Relaxed surfaces of Mg2CdS3 (P-3m1)

Miller indices refer to the conventional cell with roughly a = 3.7 Å, c = 18.4 Å. A slab's termination, or an adsorbate's site, needn't be the most stable one. Unless it was free, the lattice is the bulk crystal's, which may come from another functional.

A (10-14) slab (8 Cd, 16 Mg and 24 S atoms), relaxed in r2SCAN:
48
Lattice="3.7421 0 0 0 22.4748 0 0 0 22.4833" pbc="T T F"
S 0 3.637 7.139
S 0 11.219 7.107
S 0 7.545 7.191
S 0 15.122 7.216
Cd 1.871 5.599 7.327
Cd 1.871 13.182 7.311
S 0 18.764 7.287
S 0 22.428 7.28
Mg 1.871 1.782 7.448
Mg 1.871 9.365 7.391
Mg 1.871 16.946 7.461
Mg 1.871 20.596 7.495
Cd 0 3.728 9.829
Mg 0 7.494 9.831
Cd 0 11.278 9.793
Mg 0 15.053 9.839
S 1.871 9.315 9.896
Mg 0 18.74 9.892
Mg 0 22.417 9.894
S 1.871 1.766 9.951
S 1.871 5.681 9.977
S 1.871 13.241 9.958
S 1.871 16.895 9.964
S 1.871 20.575 9.992
S 0 7.448 12.507
S 0 11.363 12.533
S 0 15.029 12.491
S 0 18.709 12.52
S 0 22.363 12.525
S 0 3.813 12.587
Mg 1.871 13.187 12.589
Mg 1.871 16.863 12.592
Mg 1.871 20.551 12.644
Cd 1.871 1.851 12.69
Mg 1.871 5.635 12.652
Cd 1.871 9.401 12.654
Mg 0 11.347 15.036
Mg 0 15.008 14.988
Mg 0 18.657 15.023
Mg 0 3.764 15.093
Cd 0 7.529 15.156
S 1.871 13.176 15.203
S 1.871 16.839 15.197
Cd 0 22.421 15.172
S 1.871 5.584 15.292
S 1.871 9.492 15.344
S 1.871 20.482 15.268
S 1.871 1.91 15.377

A (10-13) slab (16 Cd, 32 Mg and 48 S atoms), relaxed in r2SCAN with the first 34 atoms held:
96
Lattice="7.4842 0 0 1.871 20.7749 0 0 0 25.8359" pbc="T T F"
S 3.742 20.158 10.97
S 7.484 20.158 10.97
Mg 1.871 18.352 11.236
Mg 5.613 18.352 11.236
S 3.742 16.53 11.493
S 7.484 16.53 11.493
Mg 1.871 14.709 11.751
Mg 5.613 14.709 11.751
S 3.742 12.887 12.009
S 7.484 12.887 12.009
Mg 1.871 11.065 12.267
Mg 5.613 11.065 12.267
S 3.742 9.259 12.533
S 7.484 9.259 12.533
Cd 1.871 7.314 12.725
Cd 5.613 7.314 12.725
S 3.742 5.37 12.918
S 7.484 5.37 12.918
Mg 1.871 3.563 13.183
Mg 5.613 3.563 13.183
S 3.742 1.756 13.449
S 7.484 1.756 13.449
Cd 3.742 20.586 13.642
Cd 7.484 20.586 13.642
S 1.871 18.641 13.834
S 5.613 18.641 13.834
Mg 3.742 16.835 14.1
Mg 7.484 16.835 14.1
S 1.871 15.013 14.357
S 5.613 15.013 14.357
Mg 3.742 13.192 14.615
Mg 7.484 13.192 14.615
S 1.871 11.371 14.873
S 5.613 11.371 14.873
S 7.482 7.935 6.843
S 3.74 4.943 7.517
S 7.482 4.408 7.636
Mg 1.628 6.297 7.588
Mg 5.852 6.297 7.587
S 7.484 0.726 8.01
S 3.742 0.927 8.026
Cd 1.906 2.714 7.986
Cd 5.576 2.713 7.987
Mg 3.703 19.764 8.522
Mg 7.523 19.764 8.522
S 1.871 17.938 8.608
S 5.613 18.024 8.591
Mg 3.741 16.185 9.034
Mg 7.485 16.185 9.034
Cd 7.483 9.019 9.114
S 1.868 14.366 9.127
S 5.614 14.392 9.119
Mg 3.74 12.609 9.506
Mg 7.486 12.61 9.539
S 1.891 10.806 9.598
S 5.598 10.821 9.594
Cd 3.743 8.946 9.941
S 1.886 6.945 9.99
S 5.591 6.953 9.988
Mg 3.74 5.158 10.177
Mg 7.485 5.08 10.345
S 1.879 3.301 10.577
S 5.605 3.305 10.577
Cd 7.484 1.331 10.654
Cd 3.742 1.343 10.809
Mg 7.484 9.522 15.075
Mg 3.742 9.563 15.154
S 1.863 7.715 15.388
S 5.622 7.712 15.389
Cd 3.742 5.758 15.642
Cd 7.483 5.723 15.731
S 1.853 3.785 15.827
S 5.632 3.777 15.83
Mg 7.485 1.902 15.894
S 1.852 0.175 16.376
S 5.629 0.16 16.381
Mg 3.739 1.993 16.49
Cd 1.87 19.028 16.48
Cd 5.614 19.039 16.453
Mg 1.878 15.35 16.832
Mg 5.607 15.348 16.832
S 3.747 17.147 16.769
S 7.482 17.115 16.775
S 3.741 13.587 17.238
Mg 1.872 11.778 17.315
Mg 5.612 11.778 17.315
S 7.484 13.529 17.251
S 3.743 10.051 17.748
Mg 1.943 8.234 17.808
Mg 5.542 8.233 17.809
S 7.484 9.857 17.773
S 3.742 6.571 18.343
Cd 2.046 4.485 18.477
Cd 5.437 4.484 18.476
S 7.483 5.96 18.452
S 3.741 2.748 18.933
